Relaxed crystal structures

Ni3WO6 (R3), relaxed in r2SCAN+U:
{"group": "R3", "cell": {"a": 5.08, "c": 13.86}, "sites": [["Ni", "3a", 0, 0, 0.352], ["Ni", "3a", 0, 0, 0.6495], ["Ni", "3a", 0, 0, 0.8544], ["W", "3a", 0, 0, 0.1529], ["O", "9b", 0.2912, 0.9919, 0.2479], ["O", "9b", 0.666, 0.974, 0.7534]]}

Ni4Nb2O9 (Pbcn), relaxed in r2SCAN+U:
{"group": "Pbcn", "cell": {"a": 8.734, "b": 5.078, "c": 14.343}, "sites": [["Ni", "8d", 0.1638, 0.0041, 0.1869], ["Ni", "8d", 0.1649, 0.0067, 0.002], ["Nb", "8d", 0.0303, 0.4959, 0.8551], ["O", "4c", 0, 0.215, 0.25], ["O", "8d", 0.0048, 0.1652, 0.5856], ["O", "8d", 0.1491, 0.348, 0.7512], ["O", "8d", 0.1654, 0.3338, 0.0967], ["O", "8d", 0.1698, 0.3288, 0.4274]]}

Ni4Nb2O9 (P3c1), relaxed in r2SCAN+U:
{"group": "P3c1", "cell": {"a": 5.112, "c": 14.03}, "sites": [["Nb", "2a", 0, 0, 0.146], ["Ni", "2a", 0, 0, 0.356], ["Nb", "2b", "1/3", "2/3", 0.3268], ["Ni", "2b", "1/3", "2/3", 0.019], ["Ni", "2c", "2/3", "1/3", 0.4844], ["Ni", "2c", "2/3", "1/3", 0.1856], ["O", "6d", 0.2989, 0.982, 0.251], ["O", "6d", 0.3443, 0.3181, 0.0878], ["O", "6d", 0.341, 0.3698, 0.4166]]}

Ni4Nb2O9 (Pnna), relaxed in r2SCAN+U:
{"group": "Pnna", "cell": {"a": 5.086, "b": 14.311, "c": 8.731}, "sites": [["Ni", "8e", 0.7572, 0.1862, 0.9141], ["Ni", "4c", 0.25, 0, 0.0729], ["Ni", "4c", 0.25, 0, 0.4068], ["Nb", "8e", 0.2584, 0.1451, 0.7201], ["O", "4d", 0.469, 0.25, 0.25], ["O", "8e", 0.5856, 0.0843, 0.7628], ["O", "8e", 0.4065, 0.2517, 0.8996], ["O", "8e", 0.0844, 0.0947, 0.9164], ["O", "8e", 0.0822, 0.4242, 0.9207]]}
